Relaxed structures from a DFT study of the midpoint of the slip by 1/2[1-11] on (110) in a random bcc Mo0.75Ti0.25 alloy

They can include metastable forms and reference structures, such as a clean host or a free molecule. Learned potentials proposed many of the starting structures, and made any amorphous part.

The alloy (54 Mo and 18 Ti atoms), relaxed in r2SCAN with the slip held at 50% of its length:
72
Lattice="7.2834 -5.1501 0 1.8208 10.3003 0 0.4552 -1.2875 13.5764" pbc="T T T"
Mo 5.44 -3.871 1.112
Mo 1.852 -1.325 1.137
Ti 4.593 -1.309 1.098
Mo 7.319 -1.267 1.086
Mo 0.888 1.286 1.125
Mo 3.637 1.302 1.104
Mo 6.371 1.296 1.115
Mo 2.725 3.848 1.135
Mo 5.431 3.863 1.1
Ti 8.189 3.902 1.105
Ti 1.863 6.43 1.091
Mo 4.574 6.448 1.109
Mo 7.306 -5.158 3.332
Ti 6.412 -2.559 3.326
Mo 2.744 0.027 3.326
Mo 1.883 2.573 3.34
Mo 4.56 2.582 3.341
Mo 7.262 2.573 3.314
Mo 6.413 5.128 3.333
Mo 3.665 5.178 3.314
Mo 2.674 7.733 3.337
Ti 3.597 -2.584 3.393
Mo 5.425 0.013 3.35
Ti 8.173 -0.027 3.362
Ti 1.882 -1.31 5.529
Ti 0.883 1.32 5.525
Mo 6.384 1.285 5.542
Mo 2.724 3.835 5.549
Mo 5.417 -3.859 5.594
Mo 4.588 -1.292 5.569
Mo 7.266 -1.274 5.596
Mo 3.652 1.269 5.596
Ti 8.165 3.841 5.566
Mo 5.424 3.865 5.566
Mo 1.84 6.412 5.57
Mo 4.547 6.411 5.578
Ti 7.265 -5.105 7.848
Mo 3.615 -2.563 7.817
Mo 6.374 -2.561 7.781
Mo 2.728 0.001 7.802
Mo 5.461 -0.013 7.792
Mo 8.198 -0.006 7.781
Mo 4.57 2.54 7.79
Mo 1.819 2.579 7.807
Mo 7.25 2.585 7.803
Ti 3.684 5.114 7.788
Mo 6.388 5.143 7.782
Ti 2.677 7.707 7.769
Mo 5.44 -3.869 10.025
Mo 4.53 -1.306 10.03
Mo 7.251 -1.286 10.026
Ti 1.781 -1.227 10.047
Mo 3.68 1.242 10.005
Mo 6.407 1.225 10.019
Ti 5.493 3.856 10.045
Mo 4.491 6.445 10.025
Mo 1.835 6.457 10.012
Mo 0.903 1.367 10.071
Ti 2.725 3.829 10.071
Mo 8.196 3.865 10.07
Ti 5.855 -1.175 12.411
Mo 2.322 1.252 12.416
Mo 7.719 1.314 12.432
Ti 1.348 3.819 12.424
Mo 5.909 6.447 12.391
Ti 6.849 -3.896 12.471
Mo 3.187 -1.296 12.477
Mo 4.988 1.39 12.452
Mo 4.111 3.878 12.455
Mo 6.888 3.88 12.472
Mo 3.172 6.418 12.455
Mo 2.34 8.965 12.474

The alloy (54 Mo and 18 Ti atoms), relaxed in r2SCAN with the slip held at 50% of its length:
72
Lattice="7.2819 -5.1491 0 1.8205 10.2981 0 -1.3654 0 13.564" pbc="T T T"
Mo 3.211 -1.357 1.248
Mo 6.747 3.895 1.24
Mo 6.792 -3.808 1.275
Mo 5.922 -1.266 1.29
Mo 5.046 1.235 1.263
Ti 2.272 1.264 1.271
Mo 7.692 1.335 1.266
Mo 4.102 3.786 1.254
Mo 1.369 3.904 1.261
Ti 3.186 6.407 1.273
Mo 5.972 6.415 1.281
Ti 2.245 9.073 1.254
Mo 4.995 -2.565 3.514
Mo 1.393 -0.015 3.523
Mo 4.093 0.015 3.493
Mo 6.851 -0.027 3.53
Mo 0.45 2.546 3.484
Mo 3.165 2.581 3.502
Ti 5.916 2.575 3.504
Mo 2.241 5.135 3.476
Ti 7.763 5.133 3.485
Ti 4.941 5.22 3.489
Mo 1.393 7.695 3.497
Mo 4.076 7.767 3.476
Mo 6.846 -3.841 5.731
Mo 3.206 -1.297 5.719
Mo 5.917 -1.271 5.706
Mo 2.295 1.281 5.721
Mo 5.019 1.254 5.74
Mo 7.7 1.315 5.709
Ti 4.148 3.8 5.733
Ti 1.36 3.874 5.734
Ti 3.156 6.442 5.704
Mo 5.924 6.43 5.717
Mo 2.265 9.049 5.703
Mo 6.866 3.856 5.754
Ti 5.066 -2.569 7.891
Mo 1.359 0.004 7.934
Mo 6.86 0.001 7.939
Mo 4.996 5.154 7.946
Mo 4.106 0.003 7.96
Mo 0.466 2.564 7.967
Mo 3.174 2.557 7.96
Mo 5.893 2.586 7.96
Mo 2.295 5.14 7.961
Mo 7.728 5.145 7.951
Ti 1.358 7.717 7.972
Ti 4.147 7.765 7.957
Mo 3.157 -1.275 10.191
Ti 5.914 -1.294 10.212
Mo -0.409 1.268 10.171
Mo 2.295 1.294 10.184
Mo 5.023 1.308 10.161
Mo 1.394 3.874 10.161
Mo 4.098 3.863 10.201
Mo 6.848 3.855 10.166
Mo 0.411 6.419 10.205
Ti 5.931 6.445 10.162
Ti 3.108 6.452 10.17
Mo 2.272 9.035 10.175
Ti 1.316 -0.019 12.424
Ti 4.151 -0.021 12.377
Mo 6.841 0.033 12.43
Mo 3.152 2.534 12.422
Mo 0.436 2.601 12.416
Mo 5.904 2.568 12.411
Ti 2.237 5.119 12.439
Mo 5.009 5.138 12.376
Mo 7.66 5.171 12.389
Mo 4.109 7.682 12.424
Mo 1.387 7.755 12.448
Mo 5.044 -2.594 12.459

The alloy (54 Mo and 18 Ti atoms), relaxed in r2SCAN with the slip held at 50% of its length:
72
Lattice="7.2819 -5.1491 0 1.8205 10.2981 0 0.4551 -1.2873 13.5665" pbc="T T T"
Mo 5.451 3.802 1.043
Mo 5.491 -3.894 1.092
Mo 4.545 -1.359 1.095
Mo 7.248 -1.269 1.066
Ti 1.81 -1.235 1.103
Mo 0.909 1.329 1.096
Ti 3.638 1.288 1.088
Mo 6.364 1.289 1.114
Mo 2.703 3.926 1.118
Mo 8.176 3.87 1.098
Mo 1.821 6.444 1.078
Ti 4.58 6.393 1.111
Mo 6.797 -3.851 3.507
Mo 3.212 -1.296 3.5
Mo 5.952 -1.271 3.502
Mo 2.252 1.255 3.489
Mo 4.995 1.288 3.497
Ti 7.748 1.253 3.51
Mo 1.407 3.779 3.532
Mo 4.089 3.851 3.473
Ti 6.751 3.967 3.471
Mo 3.202 6.395 3.49
Mo 5.891 6.538 3.491
Ti 2.263 9.003 3.486
Mo 5.009 -2.57 5.726
Mo 7.74 -2.569 5.716
Mo 1.378 0.016 5.729
Mo 4.122 -0.001 5.741
Mo 6.852 -0.034 5.741
Ti 5.987 2.521 5.734
Mo 8.691 2.563 5.75
Mo 2.249 5.164 5.722
Ti 4.962 5.16 5.739
Mo 7.726 5.152 5.713
Mo 4.073 7.767 5.725
Ti 3.196 2.573 5.763
Ti 6.883 -3.855 7.89
Mo 3.176 -1.281 7.941
Mo 1.393 3.863 7.948
Mo 6.821 3.867 7.95
Mo 5.933 -1.284 7.958
Mo 2.282 1.274 7.974
Mo 5.003 1.263 7.964
Mo 7.722 1.299 7.967
Mo 4.124 3.842 7.975
Ti 3.176 6.433 7.98
Ti 5.964 6.485 7.954
Mo 2.256 9.013 7.961
Mo 4.968 -2.563 10.199
Ti 7.726 -2.573 10.221
Mo 1.401 -0.015 10.178
Mo 4.116 0.006 10.177
Mo 6.841 0.032 10.176
Mo 3.205 2.58 10.168
Mo 5.93 2.567 10.218
Mo 8.667 2.571 10.186
Mo 2.237 5.129 10.219
Ti 4.953 5.16 10.179
Ti 7.753 5.157 10.191
Mo 4.09 7.746 10.177
Mo 6.837 -3.889 12.435
Ti 3.139 -1.286 12.38
Ti 5.946 -1.292 12.393
Mo 2.266 1.303 12.407
Mo 4.991 1.272 12.412
Mo 7.731 1.273 12.418
Ti 4.063 3.822 12.436
Mo 1.367 3.868 12.426
Mo 6.82 3.861 12.421
Mo 5.919 6.418 12.429
Mo 3.208 6.452 12.424
Mo 2.24 9.015 12.413

The alloy (54 Mo and 18 Ti atoms), relaxed in r2SCAN with the slip held at 50% of its length:
72
Lattice="7.2819 -5.1491 0 1.8205 10.2981 0 -0.4551 1.2873 13.562" pbc="T T T"
Mo 4.53 -1.314 1.076
Mo 7.262 -1.29 1.074
Mo 0.898 1.315 1.074
Ti 3.638 1.281 1.084
Mo 6.395 1.28 1.102
Mo 5.46 3.821 1.092
Mo 2.73 3.872 1.12
Mo 8.169 3.873 1.082
Mo 1.816 6.428 1.086
Ti 4.571 6.406 1.132
Mo 7.298 6.449 1.1
Ti 3.611 9.06 1.109
Mo 6.339 -2.551 3.319
Mo 5.443 0.029 3.275
Ti 7.314 2.528 3.3
Mo 1.8 2.575 3.285
Mo 0.885 5.1 3.348
Ti 6.342 5.209 3.323
Mo 2.76 7.653 3.332
Mo 5.431 7.78 3.332
Ti 1.862 10.271 3.297
Mo 2.764 0.01 3.36
Mo 4.553 2.614 3.366
Mo 3.604 5.141 3.374
Mo 4.966 -2.583 5.712
Mo 4.136 -0.023 5.734
Mo 6.829 -0.013 5.716
Mo 1.372 0.068 5.733
Mo 3.229 2.546 5.737
Mo 0.482 2.599 5.715
Ti 5.056 5.072 5.727
Mo 7.796 5.165 5.715
Ti 4.022 7.742 5.746
Mo 1.323 7.766 5.706
Mo 5.948 2.541 5.753
Ti 2.262 5.161 5.77
Ti 5.986 -1.293 7.913
Ti 3.222 -1.244 7.945
Mo 2.269 1.295 7.941
Mo 5.915 6.433 7.948
Mo 6.802 -3.848 7.967
Mo 5.035 1.281 7.984
Mo 7.764 1.286 7.966
Mo 4.099 3.831 7.973
Mo 1.383 3.853 7.989
Mo 6.804 3.874 7.982
Mo 3.21 6.421 7.971
Ti 2.244 9.031 7.979
Ti 5.018 -2.565 10.194
Mo 1.352 0.023 10.176
Mo 4.064 0.009 10.195
Ti 6.825 0.001 10.231
Mo 0.49 2.556 10.18
Mo 3.209 2.578 10.186
Mo 5.931 2.604 10.186
Mo 5.02 5.145 10.228
Mo 7.747 5.148 10.2
Mo 2.301 5.152 10.169
Mo 1.325 7.709 10.223
Ti 4.04 7.734 10.175
Mo 6.781 -3.864 12.427
Mo 3.182 -1.298 12.426
Mo 5.916 -1.31 12.446
Ti 2.227 1.277 12.361
Ti 5.044 1.292 12.416
Mo 7.754 1.286 12.439
Mo 1.358 3.871 12.429
Mo 4.092 3.856 12.417
Mo 6.824 3.854 12.437
Ti 3.158 6.393 12.434
Mo 5.894 6.443 12.432
Mo 2.299 9.015 12.425

The alloy (54 Mo and 18 Ti atoms), relaxed in r2SCAN with the slip held at 50% of its length:
72
Lattice="7.2819 -5.1491 0 1.8205 10.2981 0 1.3654 0 13.5673" pbc="T T T"
Mo 4.539 -1.329 1.1
Mo 7.262 -1.288 1.084
Mo 0.907 1.318 1.087
Ti 3.646 1.28 1.117
Mo 6.388 1.281 1.108
Mo 5.458 3.822 1.081
Mo 2.73 3.882 1.121
Mo 8.168 3.872 1.073
Mo 1.791 6.45 1.081
Ti 4.567 6.408 1.144
Mo 7.316 6.44 1.099
Ti 3.606 9.046 1.132
Mo 6.359 -2.572 3.311
Mo 5.466 0.025 3.3
Mo 8.206 -0.026 3.336
Mo 1.792 2.569 3.292
Ti 7.291 2.564 3.316
Mo 3.601 5.14 3.326
Ti 9.129 5.116 3.305
Ti 6.307 5.2 3.304
Mo 2.761 7.684 3.33
Mo 5.455 7.76 3.315
Mo 2.761 0 3.361
Mo 4.532 2.6 3.352
Mo 4.548 -1.322 5.54
Mo 7.219 -1.276 5.543
Mo 0.937 1.339 5.547
Mo 3.641 1.297 5.533
Mo 7.342 6.414 5.547
Mo 3.631 9.054 5.539
Mo 6.386 1.236 5.584
Ti 5.536 3.774 5.594
Ti 2.679 3.887 5.561
Mo 8.269 3.867 5.578
Ti 4.561 6.434 5.558
Mo 1.777 6.486 5.557
Ti 5.06 -2.575 7.928
Ti 7.863 -2.564 7.926
Mo 4.079 -0.007 7.935
Mo 5.032 5.163 7.931
Mo 1.351 0.018 7.956
Mo 6.837 -0.026 7.996
Mo 5.916 2.531 8.02
Mo 3.251 2.591 7.982
Mo 8.578 2.59 8.012
Mo 7.724 5.139 7.975
Mo 2.295 5.164 7.952
Ti 4.028 7.747 7.972
Ti 6.86 -3.839 10.215
Mo 3.171 -1.273 10.181
Mo 5.884 -1.288 10.207
Ti 8.657 -1.3 10.242
Mo 2.314 1.265 10.206
Mo 5.021 1.286 10.209
Mo 7.75 1.314 10.195
Mo 4.118 3.861 10.189
Mo 6.819 3.876 10.244
Mo 9.569 3.86 10.207
Mo 3.147 6.423 10.217
Ti 5.861 6.461 10.176
Mo 5.004 -2.583 12.436
Mo 1.327 -0.01 12.431
Ti 4.058 -0.017 12.37
Ti 6.867 -0.001 12.427
Mo 3.181 2.585 12.44
Mo 5.914 2.569 12.426
Mo 8.636 2.565 12.437
Mo 2.291 5.149 12.441
Ti 4.964 5.117 12.44
Mo 7.713 5.163 12.433
Mo 4.115 7.726 12.424
Mo 7.741 -2.595 12.459

The alloy (54 Mo and 18 Ti atoms), relaxed in r2SCAN with the slip held at 50% of its length:
72
Lattice="7.2819 -5.1491 0 1.8205 10.2981 0 -1.3654 0 13.5645" pbc="T T T"
Mo 5.497 -3.853 1.105
Ti 1.777 -1.251 1.133
Mo 4.544 -1.333 1.102
Mo 7.267 -1.288 1.096
Mo 0.905 1.32 1.092
Ti 3.654 1.275 1.117
Mo 6.392 1.276 1.115
Mo 5.459 3.82 1.09
Mo 2.725 3.883 1.131
Mo 8.164 3.874 1.083
Mo 1.787 6.448 1.096
Ti 4.566 6.413 1.147
Mo 6.364 -2.572 3.33
Mo 3.63 -2.523 3.32
Ti 0.016 -0.017 3.311
Mo 5.47 0.015 3.321
Mo 1.806 2.549 3.303
Ti 7.284 2.57 3.332
Mo 3.607 5.135 3.326
Ti 6.314 5.228 3.312
Mo 2.747 7.685 3.345
Mo 2.751 -0.011 3.366
Mo 4.538 2.588 3.351
Mo 0.931 5.118 3.364
Mo 1.807 -1.255 5.538
Mo 7.286 -1.276 5.54
Mo 3.661 1.275 5.533
Mo 1.776 6.465 5.548
Mo 5.478 -3.859 5.557
Mo 4.579 -1.315 5.551
Mo 0.922 1.315 5.564
Mo 6.387 1.253 5.567
Ti 5.515 3.803 5.569
Ti 2.723 3.875 5.554
Mo 8.219 3.871 5.586
Ti 4.529 6.441 5.565
Ti 6.463 -2.564 7.79
Ti 3.656 -2.525 7.812
Mo -0.001 -0.007 7.779
Mo 2.72 -0.003 7.762
Mo 5.446 0.01 7.786
Mo 1.877 2.543 7.789
Mo 4.564 2.574 7.779
Mo 7.224 2.581 7.801
Mo 0.938 5.145 7.792
Mo 3.688 5.13 7.843
Mo 6.397 5.178 7.801
Ti 2.656 7.709 7.782
Mo 3.112 -1.276 10.196
Ti 5.892 -1.289 10.215
Mo -0.385 1.281 10.199
Mo 2.273 1.299 10.206
Mo 4.994 1.33 10.174
Mo 1.41 3.87 10.171
Mo 6.838 3.852 10.223
Mo 0.411 6.415 10.217
Ti 3.159 6.437 10.195
Ti 5.995 6.454 10.205
Mo 2.25 9 10.184
Mo 4.094 3.871 10.26
Mo 5.014 -2.593 12.447
Ti 1.326 -0.011 12.383
Mo 6.836 -0.008 12.444
Mo 3.175 2.571 12.439
Mo 5.911 2.564 12.447
Mo 7.698 5.134 12.437
Mo 4.988 5.164 12.445
Mo 1.383 7.72 12.436
Mo 4.093 7.712 12.438
Ti 4.143 0.008 12.452
Mo 0.448 2.583 12.454
Ti 2.231 5.123 12.455

The alloy (54 Mo and 18 Ti atoms), relaxed in r2SCAN with the slip held at 50% of its length:
72
Lattice="7.2819 -5.1491 0 1.8205 10.2981 0 0.4551 -1.2873 13.5638" pbc="T T T"
Mo 5.481 -3.864 1.111
Mo 4.551 -1.325 1.122
Mo 7.262 -1.281 1.115
Ti 1.793 -1.237 1.143
Mo 0.889 1.327 1.1
Ti 3.646 1.27 1.134
Mo 6.393 1.276 1.12
Mo 5.456 3.811 1.097
Mo 2.724 3.892 1.127
Mo 8.17 3.877 1.088
Mo 1.804 6.444 1.113
Ti 4.569 6.394 1.147
Ti 7.301 -5.17 3.313
Mo 6.359 -2.573 3.347
Mo 3.63 -2.517 3.321
Mo 5.461 0.019 3.329
Mo 1.802 2.55 3.318
Ti 7.287 2.57 3.334
Mo 3.617 5.13 3.333
Ti 6.317 5.221 3.307
Mo 2.755 7.679 3.337
Mo 2.748 -0.005 3.375
Mo 8.21 -0.034 3.368
Mo 4.532 2.593 3.351
Mo 7.276 -1.269 5.547
Mo 1.81 -1.248 5.546
Mo 1.784 6.462 5.549
Mo 5.477 -3.867 5.562
Mo 4.571 -1.303 5.569
Mo 0.926 1.314 5.579
Mo 3.657 1.283 5.558
Mo 6.378 1.254 5.579
Ti 5.518 3.798 5.581
Ti 2.725 3.877 5.582
Mo 8.233 3.857 5.59
Ti 4.527 6.435 5.559
Mo 7.284 -5.148 7.8
Ti 6.423 -2.567 7.752
Ti 3.677 -2.546 7.806
Mo 2.723 0.002 7.776
Mo 5.462 0.011 7.8
Mo 8.207 0.004 7.785
Mo 1.83 2.565 7.8
Mo 4.546 2.562 7.792
Mo 7.268 2.587 7.784
Mo 3.669 5.137 7.807
Mo 6.381 5.159 7.785
Ti 2.724 7.706 7.788
Ti 5.468 -3.874 10.044
Ti 7.287 -1.278 10.049
Mo 1.81 -1.245 10.015
Mo 0.947 1.271 10.028
Mo 3.645 1.305 10.015
Mo 6.359 1.334 10.023
Mo 5.507 3.817 10.034
Mo 8.243 3.828 10.01
Mo 2.747 3.887 10.013
Ti 4.484 6.421 10.033
Mo 4.533 -1.249 10.064
Mo 1.758 6.432 10.058
Mo 6.828 -3.891 12.441
Ti 3.137 -1.275 12.391
Mo 4.998 1.267 12.422
Ti 4.09 3.83 12.421
Mo 1.392 3.852 12.42
Mo 6.806 3.876 12.428
Mo 5.883 6.399 12.436
Ti 5.926 -1.273 12.478
Mo 7.744 1.247 12.455
Mo 2.271 1.332 12.478
Mo 3.207 6.456 12.456
Mo 2.247 8.997 12.459
